Relaxed structures: amorphous Al55Sr31Ti8Si6 oxide

A learned potential made each cell by melting and quenching, and set its density. DFT then relaxed only the atoms.

A cell of the glass (Al18O47Si2Sr10Ti3), relaxed in r2SCAN:
80
Lattice="10.4301 0 0 0 10.4301 0 0 0 10.4301" pbc="T T T"
Al 1.324 1.695 0.035
O 1.317 10.357 0.01
Sr 8.737 0.388 0.082
Al 7.894 7.49 0.104
O 1.99 7.988 0.202
O 9.633 8.022 0.315
O 4.139 9.664 0.485
O 4.978 3.889 0.678
Sr 1.049 5.862 0.785
Al 2.545 9.408 1.15
Ti 6.533 2.678 1.247
O 0.699 2.148 1.604
O 8.259 2.216 1.761
O 4.785 6.574 1.946
O 7.952 7.034 1.874
O 9.674 4.729 2.041
Al 5.129 4.853 2.145
Al 9.308 8.219 2.075
O 6.852 4.424 2.18
Sr 5.805 9.563 2.242
Al 9.743 3.01 2.256
O 5.455 1.681 2.359
O 1.822 10.373 2.508
Al 8.196 5.455 2.628
O 8.532 9.687 2.617
O 3.094 8.435 2.743
O 2.401 5.883 2.844
O 0.261 7.845 3.033
Si 3.601 6.912 3.071
Al 1.175 1.419 3.308
O 4.47 4.143 3.588
Al 4.438 2.382 3.739
Ti 1.432 8.992 3.787
O 10.344 2.667 3.889
O 2.696 2.078 3.963
O 0.245 0.039 4.377
O 8.242 5.563 4.351
Al 8.906 9.938 4.351
O 4.316 6.993 4.523
Sr 1.689 4.385 4.575
O 5.663 9.635 5.048
O 5.495 2.154 5.134
O 8.058 0.764 5.237
O 8.724 8.461 5.276
Sr 8.395 3.265 5.366
O 2.026 8.593 5.417
Al 8.167 6.809 5.571
Al 6.321 0.716 5.685
Al 5.144 8.069 5.657
Sr 5.006 4.737 6.054
O 6.484 7.05 6.118
O 2.717 5.105 6.546
Sr 0.274 0.716 6.861
O 10.141 3.103 6.996
Al 2.554 8.373 7.047
O 8.811 6.202 7.073
O 4.29 8.273 7.226
O 7.039 3.926 7.424
O 6.423 0.88 7.474
Sr 7.625 8.754 7.686
O 2.052 9.805 7.983
Al 2.154 5.547 8.094
O 1.633 7.284 8.102
Al 7.96 5.249 8.249
Al 6.376 2.504 8.263
O 4.704 2.978 8.323
O 9.802 9.553 8.518
Si 10.214 3.51 8.563
Sr 4.14 0.535 8.903
O 0.97 4.555 8.92
O 8.917 4.179 9.248
O 0.045 2.048 9.308
O 7.2 6.44 9.339
Ti 0.923 8.874 9.258
O 3.379 5.349 9.385
Al 3.904 3.692 9.703
Sr 4.62 7.402 9.855
O 6.714 1.986 9.972
O 2.837 2.357 10.075
O 6.992 8.962 10.318

A cell of the glass (Al18O47Si2Sr10Ti3), relaxed in r2SCAN:
80
Lattice="10.4301 0 0 0 10.4301 0 0 0 10.4301" pbc="T T T"
O 1.261 1.402 0.068
O 10.188 9.48 0.207
O 2.653 9.873 0.659
O 3.863 2.122 1.001
O 3.463 6.992 1.001
O 8.658 1.061 1.148
O 4.897 4.621 1.148
O 8.539 7.922 1.137
O 5.192 8.932 1.127
Al 5.074 6.326 1.263
Al 2.483 1.169 1.414
Sr 7.469 4.283 1.393
Al 6.744 8.173 1.54
Al 3.56 8.653 1.656
Al 8.985 9.775 1.68
Al 4.642 3.203 2.168
O 6.218 6.762 2.546
O 7.351 9.533 2.497
O 1.928 1.489 3.031
O 6.147 2.889 2.968
O 9.969 9.822 3.127
O 9.177 4.21 3.186
Sr 10.25 6.667 3.192
O 3.007 8.87 3.234
Sr 9.936 1.835 3.502
O 3.528 3.582 3.478
O 2.158 6.206 4.074
Al 7.134 9.844 4.174
O 7.605 1.076 4.512
Al 2.879 2.041 4.466
Al 2.386 7.928 4.497
Al 3.01 4.802 4.612
O 4.572 1.425 4.741
Si 8.72 4.464 4.735
Al 9.922 9.376 4.836
Ti 6.284 2.283 4.851
O 8.878 6.025 5.029
O 0.691 8.137 5.005
O 5.695 9.349 5.029
O 7.187 4.064 5.145
Sr 6.518 6.809 5.066
O 8.265 8.854 5.114
O 2.02 3.512 5.414
O 9.641 3.462 5.695
O 4.27 5.369 5.699
O 2.46 0.776 5.777
Ti 4.165 10.069 5.842
O 10.158 0.221 6.028
O 3.224 8.444 5.963
Al 0.729 3.654 6.594
O 6.393 2.026 6.717
Al 1.164 0.617 6.946
Sr 7.799 10.325 7.212
Sr 1.322 7.489 7.364
Ti 4.511 5.463 7.513
O 4.677 10.248 7.519
Sr 7.743 3.654 7.642
O 0.474 5.076 7.581
O 6.284 6.122 7.65
O 0.952 2.263 7.716
O 1.407 9.906 8.304
O 4.237 3.991 8.428
O 3.406 6.589 8.373
O 8.322 8.004 8.693
O 9.14 1.697 9.031
Sr 4.995 1.779 9.044
Al 7.316 6.6 9.001
Al 10.182 5.31 9.178
Sr 4.678 8.56 9.215
Al 0.296 2.373 9.4
O 8.44 5.302 9.368
O 7.017 0.167 9.537
O 0.324 6.869 9.728
Al 9.449 8.005 10.039
Al 1.242 10.115 10.021
Si 7.92 1.357 10.142
O 7.035 2.718 10.083
O 0.409 3.968 10.076
Sr 2.765 4.942 10.21
O 6.24 6.873 10.38

A cell of the glass (Al18O46Si2Sr11Ti2), relaxed in r2SCAN:
79
Lattice="10.4365 0 0 0 10.4365 0 0 0 10.4365" pbc="T T T"
O 2.443 1.939 0.044
Al 2.428 3.731 0.2
O 8.221 8.812 0.341
Al 3.481 0.612 0.438
O 9.441 1.845 0.386
Al 1.863 8.242 0.68
O 2.849 6.856 1.024
O 8.034 4.69 1.08
O 2.466 9.82 1.343
O 6.909 2.232 1.406
Al 8.527 2.952 1.371
O 5.774 6.015 1.429
O 0.329 7.97 1.462
Al 9.112 8.454 1.777
O 4.509 0.689 1.91
O 2.293 3.787 1.989
Si 7.243 5.734 2.064
Al 4.23 6.662 2.1
Sr 0.786 1.671 2.245
O 8.232 7.006 2.326
Sr 0.246 5.466 2.435
Al 5.784 1.719 2.623
Al 3.652 9.74 2.722
O 9.511 3.221 2.77
O 4.413 8.219 2.868
O 8.973 9.703 2.996
O 4.996 3.109 3.23
Al 3.441 3.911 3.341
O 3.834 5.633 3.522
O 7.155 5.282 3.627
O 6.471 0.65 3.838
Al 7.612 9.77 4.15
O 2.871 10.046 4.224
Al 7.889 6.738 4.465
O 9.624 6.909 4.52
O 6.948 8.229 4.658
Sr 8.641 2.389 4.807
Sr 0.454 9.773 4.838
O 0.56 1.871 4.903
O 3.1 3.162 4.932
O 0.959 4.879 4.862
Sr 3.43 7.63 5.129
Sr 5.533 4.507 5.296
Al 1.443 3.28 5.516
O 8.559 10.353 5.524
Sr 4.373 1.015 5.631
Al 0.219 6.207 5.697
O 7.486 5.992 6.073
O 6.527 2.463 6.201
O 1.151 7.679 6.168
O 4.447 5.894 6.98
O 4.032 9.281 6.994
Sr 6.164 7.837 7.062
O 9.995 5.522 7.242
Al 8.815 10.296 7.213
O 1.325 3.436 7.279
O 0.116 9.925 7.473
Al 8.254 5.525 7.552
O 8.539 1.512 7.732
Si 7.184 2.466 7.679
O 7.772 3.946 8.032
Ti 0.922 8.283 7.974
Al 0.911 4.843 8.242
O 7.807 9.253 8.16
O 1.927 6.314 8.251
Ti 3.69 6.035 8.602
Al 3.839 9.092 8.715
O 6.147 2.124 8.829
O 7.568 6.545 8.794
Sr 0.381 1.797 8.916
O 10.071 7.666 8.935
O 4.572 7.532 9.096
Al 8.383 8 9.285
O 2.123 8.839 9.339
O 3.751 4.533 9.731
O 4.491 10.335 9.697
O 0.908 4.218 9.877
Sr 6.17 4.269 9.993
Sr 7.012 0.385 10.224

A cell of the glass (Al18O47Si2Sr10Ti3), relaxed in r2SCAN:
80
Lattice="10.4301 0 0 0 10.4301 0 0 0 10.4301" pbc="T T T"
Ti 4.387 5.331 0.17
O 5.863 1.522 0.284
Al 3.636 8.613 0.457
O 4.518 7.096 0.581
Al 8.734 3.776 0.687
Al 10.346 1.325 0.788
O 9.059 0.114 1.028
O 10.242 3.016 1.233
O 4.618 9.787 1.208
Sr 0.993 5.813 1.271
O 2.207 8.264 1.415
O 1.289 0.503 1.521
Al 5.058 0.967 1.727
O 4.696 4.759 1.912
O 7.882 4.067 2.222
O 3.894 2.191 2.3
Al 1.684 9.525 2.537
Al 9.106 10.031 2.736
O 9.624 6.33 2.948
O 0.069 8.942 2.94
Si 4.199 3.618 2.966
O 6.118 0.764 3.095
O 7.756 9.013 3.063
Sr 3.891 7.042 3.299
Sr 1.464 1.984 3.48
Ti 8.268 5.311 3.497
O 2.751 4.175 3.556
O 9.551 0.949 3.795
Al 0.003 7.526 4.006
Al 6.511 9.739 4.012
O 2.562 10.08 3.971
O 5.314 3.611 4.183
O 6.756 6.094 4.187
O 1.649 7.041 4.196
Sr 7.534 2.241 4.266
O 5.092 8.792 4.432
O 8.91 4.364 4.952
Al 5.675 5.082 5.12
Al 3.863 9.803 5.147
O 4.036 5.662 5.402
Ti 2.758 4.247 5.547
O 9.69 7.868 5.549
O 2.785 2.442 5.553
O 7.245 10.352 5.565
O 4.754 0.635 6.009
Sr 9.663 10.311 6.074
O 1.114 4.626 6.323
Al 9.759 4.308 6.508
O 6.38 5.004 6.696
Sr 7.604 7.317 6.705
O 3.325 8.925 6.669
Sr 1.332 7.189 6.752
Al 4.051 1.991 6.928
Al 6.373 0.298 7.103
O 9.647 2.722 7.223
O 3.788 3.81 7.273
O 9.309 5.586 7.657
O 0.865 9.505 7.692
O 5.735 1.915 7.846
Al 5.046 4.952 7.799
O 5.923 9.131 7.895
Al 2.482 10.005 7.914
O 2.894 1.236 8.042
Al 4.427 8.243 7.958
O 7.981 0.487 8.11
O 4.497 6.54 8.243
Al 8.975 1.844 8.592
Sr 1.621 3.16 8.703
Si 9.473 6.302 9.138
O 8.541 7.639 9.151
O 3.291 8.973 9.185
O 0.594 6.752 9.338
Al 6.212 2.595 9.434
O 5.498 4.261 9.418
O 0.004 1.373 9.469
O 7.995 2.873 9.72
Sr 0.158 9.088 9.901
O 2.759 4.789 10.327
Sr 6.98 9.603 10.296
O 9.216 5.286 10.39

A cell of the glass (Al18O45Si2Sr10Ti2), relaxed in r2SCAN:
77
Lattice="10.3129 0 0 0 10.3129 0 0 0 10.3129" pbc="T T T"
O 4.234 6.729 0.159
O 9.13 6.637 0.314
O 6.754 5.265 0.514
O 4.263 3.854 0.66
O 1.1 8.434 0.661
Sr 6.594 2.739 1.033
Al 5.074 5.41 0.986
O 3.204 10.281 1.244
O 0.427 0.837 1.361
Al 9.233 1.717 1.378
O 7.89 0.561 1.466
Sr 1.936 2.986 1.485
Al 1.571 9.874 1.665
Sr 2.646 6.873 2.331
O 8.974 3.09 2.379
O 5.404 9.373 2.366
O 4.818 5.591 2.695
Al 6.884 0.063 2.837
Al 4.102 0.374 2.778
O 5.526 1.525 2.804
Sr 8.704 5.472 2.835
O 1.05 5.321 3.146
O 2.813 1.607 3.214
O 1.773 9.011 3.198
O 7.761 8.865 3.488
Al 4.91 4.981 4.348
O 7.247 0.932 4.449
Sr 5.616 7.968 4.438
O 9.841 7.685 4.571
O 4.391 0.093 4.655
Al 5.601 1.529 4.703
Si 0.805 4.784 4.669
Al 0.884 8.89 4.653
Al 2.889 2.352 4.779
O 4.537 3.228 4.81
O 1.456 3.317 4.791
Si 8.733 8.913 4.761
O 9.889 10.089 4.915
O 9.523 4.646 4.959
O 6.481 5.398 4.982
O 3.829 6.254 5.044
Sr 9.247 2.179 5.088
O 1.307 5.744 5.901
O 1.935 8.463 5.997
O 7.932 8.516 6.129
Al 2.66 6.784 6.204
O 2.71 1.389 6.275
Al 4.167 10.291 6.501
O 5.443 1.306 6.555
Sr 9.307 6.373 6.677
O 5.216 8.777 6.705
Sr 6.216 4.389 7.143
O 7.844 2.375 7.359
Al 6.762 8.589 7.466
O 0.292 2.632 7.635
Al 1.829 8.833 7.807
Al 6.535 1.341 7.913
Ti 1.716 1.495 7.877
O 2.859 7.174 7.935
O 3.244 9.941 8.04
O 0.748 10.27 8.158
O 4.084 4.66 8.385
O 7.178 7.146 8.442
O 0.337 7.751 8.387
Al 9.082 3.03 8.459
O 8.512 4.738 8.534
O 6.954 10.03 8.511
O 5.608 2.278 9.102
Al 3.256 5.996 9.173
O 2.602 2.287 9.293
Al 4.106 3.173 9.342
Al 7.822 5.975 9.622
Sr 9.196 9.885 9.656
O 8.968 2.179 9.98
Ti 0.493 7.018 10.026
O 1.754 5.698 10.137
Sr 4.734 9.241 10.082

A cell of the glass (Al18O47Si2Sr10Ti3), relaxed in r2SCAN:
80
Lattice="10.4301 0 0 0 10.4301 0 0 0 10.4301" pbc="T T T"
Sr 9.333 4.434 0.204
Al 3.675 6.448 0.223
O 3.142 4.813 0.363
O 5.397 6.601 0.509
O 0.938 1.265 0.582
O 7.013 9.485 0.784
Al 2.603 0.88 0.907
O 7.715 6.913 1.035
Si 8.625 9.675 0.984
O 3.673 2.227 1.193
Al 6.397 5.187 1.158
Al 6.272 7.966 1.225
O 8.77 0.85 1.326
O 2.871 7.558 1.294
Sr 6.166 1.629 1.443
Al 3.592 3.903 1.817
Al 10.307 1.559 1.909
O 10.353 5.955 1.93
O 10.306 3.245 2.178
O 5.228 4.423 2.236
O 9.227 8.762 2.238
O 2.84 10.203 2.31
O 7.717 4.924 2.414
Al 8.785 6.563 2.434
Al 3.568 8.552 2.508
O 5.316 8.398 2.62
Al 0.708 4.641 2.837
O 2.426 4.348 3.056
O 0.292 0.536 3.296
O 6.22 2.419 3.679
Al 6.754 4.075 3.722
Al 9.597 9.613 3.743
Ti 1.959 10.082 4.076
O 8.574 6.832 4.178
O 2.927 8.472 4.15
O 0.32 4.912 4.543
O 8.116 9.94 4.507
O 6.05 5.357 4.843
Sr 6.351 8.046 4.83
O 8.173 3.899 4.938
O 0.427 9.131 4.909
Al 9.126 5.378 4.997
O 2.565 0.893 5.118
Sr 2.489 6.13 5.254
Sr 4.914 1.943 5.545
Sr 0.891 2.682 5.683
Al 8.189 0.227 6.087
O 9.059 1.75 6.38
O 4.547 7.016 6.355
O 3.937 4.227 6.469
Ti 5.444 5.213 6.535
O 6.528 0.249 6.555
Al 0.169 8.75 6.607
Al 8.281 3.39 6.704
O 0.437 7.029 6.671
O 9.076 5.191 6.805
O 9.042 9.409 7.103
O 6.52 3.513 7.206
O 1.157 4.605 7.407
O 4.202 0.815 7.64
Si 0.031 5.725 7.574
O 1.349 9.411 7.719
O 1.589 1.782 8.044
Al 5.77 0.153 8.135
O 6.099 6.129 8.083
Al 4.81 7.394 8.077
Ti 2.563 0.304 8.196
O 5.686 8.861 8.509
O 8.684 3.15 8.558
Sr 2.965 3.732 8.679
Sr 9.807 0.964 8.834
Sr 7.948 7.674 8.806
Al 6.956 3.02 8.906
O 3.382 6.988 9.014
O 10.082 6.229 9.063
O 6.47 1.36 9.23
O 2.905 10.298 9.92
Sr 1.197 8.103 10.005
O 9.414 9.268 10.078
O 6.788 3.96 10.373
